Relaxed structures: amorphous Sb38Ge23Se39

A learned potential made each cell by melting and quenching, and DFT then relaxed it at 0 K.

A cell of the glass, with its volume free (23 Ge, 38 Sb and 39 Se atoms), relaxed in r2SCAN+rVV10:
100
Lattice="14.3118 0 0 0 14.3118 0 0 0 14.3118" pbc="T T T"
Se 11.482 13.793 0.067
Se 0.928 8.563 0.408
Se 7.128 12.288 0.471
Se 11.669 2.957 0.631
Ge 13.702 10.457 0.593
Se 3.759 0.057 0.941
Se 0.632 4.841 0.922
Ge 8.184 4.386 1.029
Se 0.715 12.349 1.141
Sb 3.05 5.608 1.432
Sb 9.804 10.515 1.528
Sb 5.673 1.653 1.723
Se 6.661 6.284 1.675
Ge 13.658 6.813 1.779
Sb 1.801 1.319 2.21
Se 10.3 6.272 2.333
Se 12.239 9.779 2.33
Sb 9.784 13.402 2.291
Ge 2.331 9.098 2.384
Sb 5.04 9.443 2.79
Sb 3.724 3.339 3.089
Ge 1.578 11.308 3.114
Ge 8.278 7.061 3.248
Sb 9.493 2.428 3.398
Sb 4.132 12.188 3.468
Se 12.088 13.535 3.614
Se 13.625 2.992 3.69
Se 8.088 9.337 3.782
Se 1.408 7.49 3.922
Ge 11.832 1.493 4.267
Se 8.238 13.098 4.739
Sb 10.499 4.739 4.894
Sb 13.908 11.157 4.93
Sb 2.49 0.456 4.964
Se 8.129 5.805 5.311
Sb 3.99 5.97 5.356
Ge 0.865 2.584 5.532
Sb 5.548 1.703 5.571
Sb 8.452 1.23 5.874
Sb 4.307 10.573 5.857
Se 11.654 7.818 5.956
Sb 1.333 9.087 6.007
Se 1.738 4.751 6.106
Sb 10.329 12.055 6.173
Se 0.627 13.15 6.351
Ge 11.87 1.671 6.713
Sb 7.854 8.904 6.862
Sb 5.381 4.14 7.05
Se 10.342 3.414 7.339
Sb 13.802 7.251 7.328
Ge 6.047 12.2 7.319
Se 13.996 2.309 7.593
Ge 2.565 12.021 7.634
Ge 5.489 0.251 7.85
Sb 3.847 7.632 7.832
Se 10.779 14.103 7.77
Ge 10.349 8.391 7.892
Sb 8.372 11.389 8.213
Se 3.085 0.074 8.517
Sb 7.746 5.019 8.553
Se 11.567 10.394 8.681
Sb 6.521 7.553 9.096
Sb 2.107 5.703 9.166
Ge 13.596 9.189 9.25
Sb 3.75 3.321 9.288
Se 5.096 11.041 9.344
Se 1.304 10.684 9.377
Se 6.939 1.055 9.603
Ge 10.066 6.719 9.795
Se 13.602 13.743 9.886
Se 12.424 6.001 9.991
Sb 6.348 3.467 10.624
Ge 3.205 13.794 10.92
Se 0.248 3.274 11.107
Sb 9.306 12.264 11.189
Sb 3.837 8.444 11.274
Ge 13.309 1.277 11.363
Se 10.959 1.769 11.381
Sb 7.87 9.734 11.36
Ge 5.081 12.28 11.415
Ge 13.356 7.805 11.511
Se 10.153 8.471 11.604
Sb 0.875 12.59 11.584
Sb 1.686 6.648 11.871
Se 3.749 1.491 11.973
Se 5.515 6.76 12.47
Sb 7.154 13.669 12.496
Sb 11.632 4.349 12.757
Se 12.678 10.687 12.791
Ge 1.714 2.492 13.024
Se 9.024 5.167 12.996
Sb 3.815 4.819 13.101
Se 0.159 0.466 13.301
Sb 4.046 10.585 13.253
Ge 10.578 11.718 13.505
Ge 10.049 1.439 13.775
Se 12.295 6.78 13.891
Se 6.16 3.247 14.053
Ge 9.821 7.36 14.088
Sb 6.614 9.714 14.251

A cell of the glass, with its volume free (23 Ge, 38 Sb and 39 Se atoms), relaxed in r2SCAN+rVV10:
100
Lattice="14.3706 0 0 0 14.3706 0 0 0 14.3706" pbc="T T T"
Se 4.44 0.527 0.433
Se 14.3 13.13 0.615
Sb 11.103 3.744 0.921
Sb 1.979 11.462 0.939
Sb 1.155 6.411 0.951
Se 8.159 1.658 1.127
Se 12.652 1.648 1.328
Sb 7.255 4.194 1.279
Sb 2.995 2.301 1.656
Ge 10.069 7.941 1.705
Se 9.488 10.265 1.675
Sb 3.463 7.921 1.764
Ge 12.714 10.332 1.772
Se 12.399 7.889 2.013
Se 0.75 9.799 2.422
Se 10.01 13.93 2.997
Sb 5.174 3.523 3.136
Ge 4.743 6.167 3.298
Ge 11.992 0.83 3.46
Sb 6.836 7.923 3.489
Se 12.121 4.816 3.585
Se 9.163 6.765 3.572
Sb 0.357 4.665 3.914
Se 4.493 10.513 3.948
Se 1.483 13.462 3.948
Se 6.115 13.853 4.022
Ge 2.48 1.272 4.39
Se 8.89 3.036 4.353
Ge 11.258 2.846 4.732
Ge 13.572 13.67 4.68
Sb 8.495 10.446 4.836
Sb 12.365 11.292 4.858
Ge 10.031 12.611 4.958
Ge 6.151 11.744 5.184
Se 0.568 2.516 5.341
Sb 7.225 0.935 5.84
Sb 3.874 6.37 5.819
Sb 0.47 6.787 6.108
Sb 4.091 9.193 6.166
Sb 8.422 4.757 6.352
Sb 6.5 7.477 6.358
Se 12.436 7.854 6.351
Sb 1.119 10.224 6.428
Se 9.265 13.947 6.826
Ge 3.574 0.989 6.923
Se 12.006 3.072 6.962
Se 13.656 14.29 7.002
Se 4.129 3.382 7.08
Sb 2.567 12.551 7.113
Se 8.98 9.744 7.261
Sb 13.106 11.812 7.607
Sb 5.287 11.733 7.772
Se 5.729 0.005 7.945
Se 0.153 5.13 8.09
Sb 6.474 3.39 8.171
Ge 10.159 11.596 8.436
Sb 10.052 3.651 8.554
Se 9.812 6.289 8.938
Sb 12.911 7.974 8.948
Se 2.256 1.057 9.148
Sb 1.014 9.816 9.242
Se 5.909 5.655 9.278
Se 3.507 8.871 9.782
Ge 2.166 12.923 9.778
Se 10.841 0.558 9.9
Ge 1.753 5.7 9.888
Se 11.504 10.011 9.973
Se 8.371 11.919 10.145
Se 12.611 3.616 10.298
Sb 7.69 8.677 10.657
Sb 8.008 5.81 10.817
Sb 3.918 2.209 10.895
Sb 14.077 13.54 10.869
Sb 4.481 12.782 11.135
Ge 9.392 13.704 11.306
Se 0.023 6.853 11.406
Se 7.346 0.612 11.599
Sb 1.393 3.461 11.59
Ge 11.933 1.773 11.796
Ge 3.937 10.24 11.779
Ge 12.123 5.559 11.888
Sb 3.94 6.491 12.11
Sb 10.119 8.635 12.217
Ge 3.254 0.255 12.71
Se 10.028 3.289 12.698
Ge 6.066 9.353 12.711
Sb 1.448 10.257 12.721
Sb 0.598 0.894 13.037
Ge 1.678 7.644 13.048
Ge 12.924 12.302 13.076
Ge 7.969 2.161 13.206
Se 6.259 3.808 13.225
Se 12.864 9.984 13.582
Ge 9.242 10.802 13.696
Se 6.892 11.369 13.716
Sb 10.441 13.224 13.729
Sb 2.792 4.495 13.898
Se 13.134 4.615 13.973
Se 9.23 6.883 14.145
Sb 5.608 7.265 14.322

A cell of the glass, with its volume free (23 Ge, 38 Sb and 39 Se atoms), relaxed in r2SCAN+rVV10:
100
Lattice="14.4488 0 0 0 14.4488 0 0 0 14.4488" pbc="T T T"
Se 3.372 6.427 0.182
Ge 1.018 5.834 0.28
Se 9.659 7.841 0.301
Ge 1.143 3.32 0.376
Sb 7.722 3.455 0.479
Ge 8.61 0.878 0.603
Ge 3.49 2.625 0.649
Se 5.033 9.201 0.576
Sb 11.591 6.141 0.744
Sb 6.163 11.589 0.843
Se 10.853 0.313 1.214
Ge 11.933 2.469 1.194
Ge 0.248 9.304 1.234
Se 3.58 0.419 1.559
Se 12.523 10.085 1.715
Se 1.721 10.95 2.072
Sb 6.72 7.044 2.177
Se 7.378 13.978 2.162
Se 0.425 7.117 2.268
Ge 4.178 6.146 2.449
Sb 14.262 2.538 2.544
Sb 10.383 4.26 2.469
Ge 3.768 9.78 2.559
Se 8.577 10.271 2.717
Ge 6.396 3.186 2.8
Sb 0.503 14.249 2.923
Sb 3.801 3.577 3.12
Se 4.922 11.78 3.178
Ge 7.122 1.152 3.893
Sb 9.547 12.331 3.878
Sb 3.017 7.782 4.25
Se 11.032 8.101 4.175
Ge 7.265 8.829 4.222
Sb 7.279 5.041 4.407
Se 9.44 1.491 4.468
Sb 12.67 14.127 4.726
Se 14.293 9.945 5.217
Sb 2.149 0.293 5.264
Se 5.91 0.11 5.593
Sb 12.86 2.379 5.616
Sb 11.417 4.883 5.579
Ge 4.884 5.01 5.72
Sb 9.048 7.455 5.766
Ge 12.013 9.522 5.755
Se 5.123 7.569 5.86
Sb 8.973 3.419 6.129
Sb 6.375 10.545 6.18
Se 10.671 11.415 6.194
Sb 7.872 12.952 6.215
Sb 1.151 2.788 6.33
Se 0.691 6.393 6.488
Sb 0.105 13.345 6.822
Ge 0.097 8.576 7.199
Se 5.182 3.571 7.656
Sb 8.559 9.477 7.794
Se 12.268 8.573 7.931
Se 3.343 12.207 7.875
Sb 11.916 1.779 8.258
Sb 0.26 1.185 8.622
Ge 7.136 2.555 8.617
Sb 11.858 4.595 8.736
Se 6.999 7.498 8.771
Sb 3.491 8.056 8.798
Sb 8.722 0.21 8.953
Sb 0.024 5.79 9.012
Se 1.227 9.381 9.111
Sb 5.027 10.545 9.055
Se 2.222 4.436 9.307
Se 6.499 13.45 9.326
Se 8.64 4.089 9.764
Se 10.048 12.108 9.909
Ge 2.743 12.955 10.05
Se 3.171 0.834 10.342
Ge 5.621 1.062 10.262
Se 0.42 12.638 10.631
Se 10.116 8.344 10.902
Sb 7.62 7.46 11.293
Se 3.933 7.608 11.313
Sb 11.583 1.038 11.401
Sb 8.819 1.955 11.409
Ge 9.309 10.535 11.432
Se 3.937 11.427 11.412
Se 5.275 4.027 11.631
Sb 2.947 5.193 11.703
Se 7.042 9.983 11.896
Sb 13.088 8.923 12.055
Sb 12.204 12.717 12.143
Sb 14.102 6.2 12.246
Sb 11.445 5.12 12.427
Ge 5.754 0.44 12.685
Se 0.325 2.687 12.684
Ge 1.163 12.258 13.047
Se 8.037 14.036 13.101
Ge 12.423 2.774 13.191
Se 0.857 9.477 13.368
Ge 5.465 2.7 13.629
Se 10.179 11.347 13.585
Sb 4.011 13.253 13.943
Ge 11.435 9.321 14.183
Se 13.671 13.232 14.217

A cell of the glass, with its volume free (23 Ge, 38 Sb and 39 Se atoms), relaxed in r2SCAN+rVV10:
100
Lattice="14.3494 0 0 0 14.3494 0 0 0 14.3494" pbc="T T T"
Sb 9.702 1.056 0.295
Sb 6.704 4.256 0.43
Sb 9.837 5.897 0.914
Ge 6.496 8.584 0.967
Se 2.25 9.631 0.971
Sb 3.792 3.655 1.163
Ge 2.918 7.223 1.208
Se 1.016 2.918 1.339
Se 11.476 9.427 1.453
Sb 2.003 13.013 1.529
Ge 12.783 13.712 1.849
Sb 4.874 1.011 1.92
Se 14.062 11.74 1.908
Se 10.436 13.463 2.078
Se 5.56 10.422 2.265
Sb 8.207 11.474 2.35
Sb 7.407 2.358 2.407
Ge 11.658 7.202 2.427
Sb 14.17 6.296 2.506
Se 7.592 7.294 2.654
Ge 1.226 1.07 2.758
Ge 4.32 4.778 3.542
Sb 10.573 3.563 3.616
Se 3.804 7.17 3.594
Se 0.23 8.656 3.602
Se 13.371 0.72 3.684
Se 7.456 13.453 3.896
Ge 6.611 4.028 4.309
Se 2.751 12.31 4.276
Sb 6.178 8.776 4.368
Se 10.804 7.599 4.61
Sb 4.504 0.092 4.67
Se 8.704 10.2 4.687
Ge 2.339 1.607 4.927
Sb 13.131 4.052 4.92
Se 2.591 4.009 5.03
Sb 10.27 1.146 5.215
Sb 8.884 4.94 5.512
Se 13.482 12.002 5.661
Ge 7.526 12.006 5.794
Se 5.945 2.394 5.939
Sb 0.291 7.899 6.139
Ge 1.339 12.758 6.253
Sb 12.187 6.346 6.4
Se 5.453 11.037 6.478
Sb 8.383 2.45 6.933
Se 6.833 7.498 6.907
Sb 12.434 2.054 7.012
Ge 1.236 0.788 7.111
Ge 13.26 10.071 7.087
Se 10.858 10.011 7.271
Se 4.357 5.349 7.719
Se 8.398 13.077 7.729
Se 0.752 4.086 7.951
Se 3.661 0.44 8.099
Ge 6.868 9.668 8.148
Sb 2.099 11.017 8.221
Sb 11.04 12.405 8.273
Se 11.41 3.762 8.758
Sb 8.221 6.318 8.788
Ge 2.737 4.48 9.226
Ge 6.083 4.775 9.256
Se 6.153 2.407 9.41
Sb 13.831 11.184 9.464
Sb 14.175 7.128 9.564
Ge 3.294 12.904 9.63
Se 4.962 8.897 9.725
Ge 13.51 4.525 9.778
Ge 3.751 2.21 9.903
Se 0.788 1.257 10.147
Sb 9.49 1.449 10.146
Se 9.332 9.495 10.482
Sb 5.605 11.667 10.454
Se 11.814 0.482 10.793
Sb 2.354 6.58 10.836
Ge 9.958 11.835 10.771
Sb 6.801 7.6 11.127
Sb 7.888 13.541 11.198
Se 10.66 6.12 11.315
Se 5.468 5.325 11.501
Ge 2.051 14.021 11.458
Sb 13.605 9.104 11.592
Sb 14.025 2.947 11.909
Ge 10.981 8.431 11.891
Se 3.739 1.274 12.158
Se 9.143 2.905 12.286
Sb 6.605 2.224 12.768
Sb 2.654 10.136 12.812
Se 4.909 11.564 12.944
Se 11.176 11.714 12.852
Sb 1.602 4.845 13.01
Ge 11.376 14.105 13.028
Sb 0.814 12.412 13.146
Sb 11.793 4.947 13.373
Sb 13.985 6.793 13.904
Se 8.038 9.677 13.878
Sb 7.303 13.981 14.009
Se 4.931 7.403 14.058
Se 13.296 0.625 14.208
Ge 10.049 8.374 14.21

A cell of the glass, with its volume free (23 Ge, 38 Sb and 39 Se atoms), relaxed in r2SCAN+rVV10:
100
Lattice="14.2669 0 0 0 14.2669 0 0 0 14.2669" pbc="T T T"
Se 8.501 4.221 0.137
Sb 13.724 13.215 0.254
Ge 13.175 5.418 0.446
Ge 8.337 6.8 0.359
Ge 11.185 10.456 0.587
Se 5.783 6.998 0.668
Ge 2.208 10.238 0.924
Ge 0.687 7.014 1.176
Ge 5.848 0.743 1.396
Se 2.594 5.521 1.608
Se 11.512 8.404 1.711
Se 0.217 11.189 1.709
Se 11.598 12.484 1.813
Se 7.817 13.765 1.817
Ge 2.191 1.642 1.857
Se 14.227 0.824 2.025
Se 3.71 13.987 2.014
Se 11.825 4.757 2.318
Sb 5.764 11.268 2.45
Se 5.94 2.616 2.829
Sb 7.53 8.985 2.842
Sb 3.546 9.522 3.139
Sb 10.251 1.132 3.407
Se 0.433 7.756 3.374
Sb 8.699 5.115 3.701
Ge 10.928 8.96 3.945
Se 9.24 10.656 3.899
Se 2.247 2.665 4.073
Sb 1.831 5.364 4.203
Sb 5.856 5.567 4.289
Sb 13.286 4.477 4.433
Se 2.632 11.571 4.51
Ge 4.593 1.571 4.726
Ge 12.977 13.104 4.687
Sb 12.585 1.787 5.04
Sb 12.882 10.402 5.108
Ge 10.035 6.999 5.163
Se 10.526 13.52 5.226
Sb 8.612 2.668 5.29
Sb 6.291 8.184 5.418
Sb 6.081 11.508 5.888
Se 6.568 14.156 5.898
Ge 11.957 5.93 6.266
Sb 5.645 3.611 6.418
Sb 1.267 10.493 6.451
Ge 10.8 2.58 6.847
Se 13.861 7.252 6.812
Sb 2.107 0.43 6.876
Se 3.526 5.053 7.19
Sb 8.576 7.989 7.163
Sb 14.179 12.891 7.334
Se 11.644 10.368 7.402
Sb 0.279 2.589 7.497
Sb 3.773 8.335 7.654
Sb 4.069 11.265 7.958
Sb 8.131 11.412 7.956
Ge 11.012 4.639 8.139
Sb 8.371 5.223 8.109
Ge 7.177 13.976 8.239
Sb 10.999 0.486 8.471
Ge 12.848 8.618 8.483
Ge 2.151 3.955 8.79
Se 5.885 8.039 9.195
Ge 2.924 0.167 9.423
Sb 8.61 1.626 9.721
Se 0.886 5.716 9.787
Se 0.258 9.621 9.791
Sb 13.203 1.752 9.949
Se 11.223 7.605 9.86
Sb 6.115 10.631 9.878
Se 5.194 13.661 9.854
Se 5.533 2.742 10.003
Sb 2.268 7.891 10.167
Ge 12.049 4.181 10.377
Sb 3.091 2.471 10.804
Ge 8.32 5.438 10.789
Sb 1.216 12.916 10.926
Se 10.521 12.81 11.151
Se 2.913 10.923 11.307
Ge 6.129 4.528 11.437
Ge 12.92 6.413 11.372
Se 4.165 5.917 11.546
Sb 8.029 13.676 11.522
Sb 10.139 10.277 11.651
Sb 9.875 3.351 11.901
Se 7.973 7.526 12.031
Sb 5.353 8.009 12.571
Se 12.454 10.112 12.86
Se 2.29 13.806 13.237
Se 5.741 1.349 13.38
Se 0.017 3.714 13.417
Se 11.357 6.091 13.353
Ge 3.364 11.659 13.547
Se 11.111 1.74 13.727
Se 1.594 8.401 13.733
Sb 9.618 13.896 13.914
Sb 5.926 3.911 14.037
Se 8.946 10.525 14.025
Se 5.681 11.44 13.964
Sb 2.535 3.524 14.093

A cell of the glass, with its volume free (23 Ge, 38 Sb and 39 Se atoms), relaxed in r2SCAN+rVV10:
100
Lattice="14.3253 0 0 0 14.3253 0 0 0 14.3253" pbc="T T T"
Ge 8.664 5.217 0.061
Sb 10.446 1.556 0.235
Ge 4.461 5.342 0.152
Sb 0.669 5.701 0.264
Sb 9.151 9.442 0.335
Sb 6.449 1.92 0.502
Sb 11.785 8.181 0.502
Ge 4.483 7.736 0.71
Se 2.034 0.977 1.002
Se 9.842 13.482 1.016
Se 13.446 12.343 1.094
Sb 2.216 9.102 1.335
Se 12.657 2.039 1.515
Ge 8.25 7.205 1.514
Ge 2.948 11.728 1.519
Ge 5.403 12.408 1.608
Sb 11.466 5.397 1.813
Sb 8.635 3.186 1.924
Sb 4.456 3.384 1.988
Ge 1.078 13.367 2.1
Ge 6.211 0.21 2.535
Se 6.074 7.331 2.479
Ge 11.581 12.893 2.547
Sb 1.051 3.997 2.624
Se 6.628 10.75 2.827
Sb 13.599 8.772 2.999
Ge 9.847 6.857 3.367
Ge 12.541 0.667 3.473
Se 2.778 5.823 3.456
Sb 6.399 4.307 3.915
Se 8.129 0.366 3.97
Sb 13.331 5.451 3.971
Se 0.481 0.185 4.134
Sb 3.156 8.819 4.064
Se 4.619 0.721 4.228
Ge 11.21 8.794 4.198
Sb 10.263 11.315 4.382
Sb 0.214 10.969 4.616
Se 3.327 11.496 4.61
Ge 6.566 1.872 5.172
Sb 9.233 5.066 5.309
Sb 5.841 11.476 5.273
Se 11.471 1.546 5.401
Ge 11.687 3.974 5.497
Sb 0.717 8.301 5.532
Se 7.956 8.493 5.485
Se 12.375 11.978 5.823
Sb 4.306 5.328 6.026
Se 3.374 2.806 6.297
Sb 5.491 8.766 6.317
Sb 11.827 7.916 6.646
Sb 0.566 3.853 6.897
Sb 9.135 7.123 7.372
Se 9.083 2.488 7.707
Se 12.422 4.447 7.734
Sb 9.781 13.664 7.731
Ge 6.628 2.004 7.755
Sb 1.779 11.849 7.856
Se 6.037 5.046 8.087
Sb 2.129 5.981 8.114
Se 2.177 9.274 8.068
Sb 12.196 10.358 8.118
Se 9.705 11.024 8.245
Se 4.254 12.544 8.214
Se 7.213 13.732 8.265
Se 13.967 0.414 8.436
Sb 3.561 2.002 8.788
Sb 6.286 8.326 9.179
Sb 0.73 2.588 9.43
Sb 4.118 4.652 9.828
Ge 9.203 2.991 10.042
Se 6.961 10.641 10.218
Ge 4.684 11.293 10.239
Sb 3.577 8.836 10.287
Ge 10.514 14.109 10.274
Se 9.329 5.291 10.392
Sb 11.983 7.913 10.368
Se 1.189 11.714 10.38
Ge 14.066 13.566 10.48
Sb 0.091 6.383 10.748
Ge 7.044 14.218 10.69
Se 11.208 2 10.851
Se 7.125 2.278 11.024
Se 12.044 12.452 10.952
Se 8.899 13.3 11.789
Ge 6.715 7.535 11.921
Ge 5.086 13.131 11.885
Se 3.869 0.868 11.996
Se 8.948 8.567 12.232
Se 0.017 0.696 12.334
Se 0.983 8.245 12.431
Sb 13.054 9.517 12.487
Sb 13.246 4.421 12.646
Sb 10.774 6.169 12.603
Se 2.598 4.762 13.021
Se 6.501 5.231 13.016
Ge 2.067 14.273 13.231
Se 5.423 9.069 13.322
Se 2.379 11.941 13.458
Se 6.448 12.473 13.757
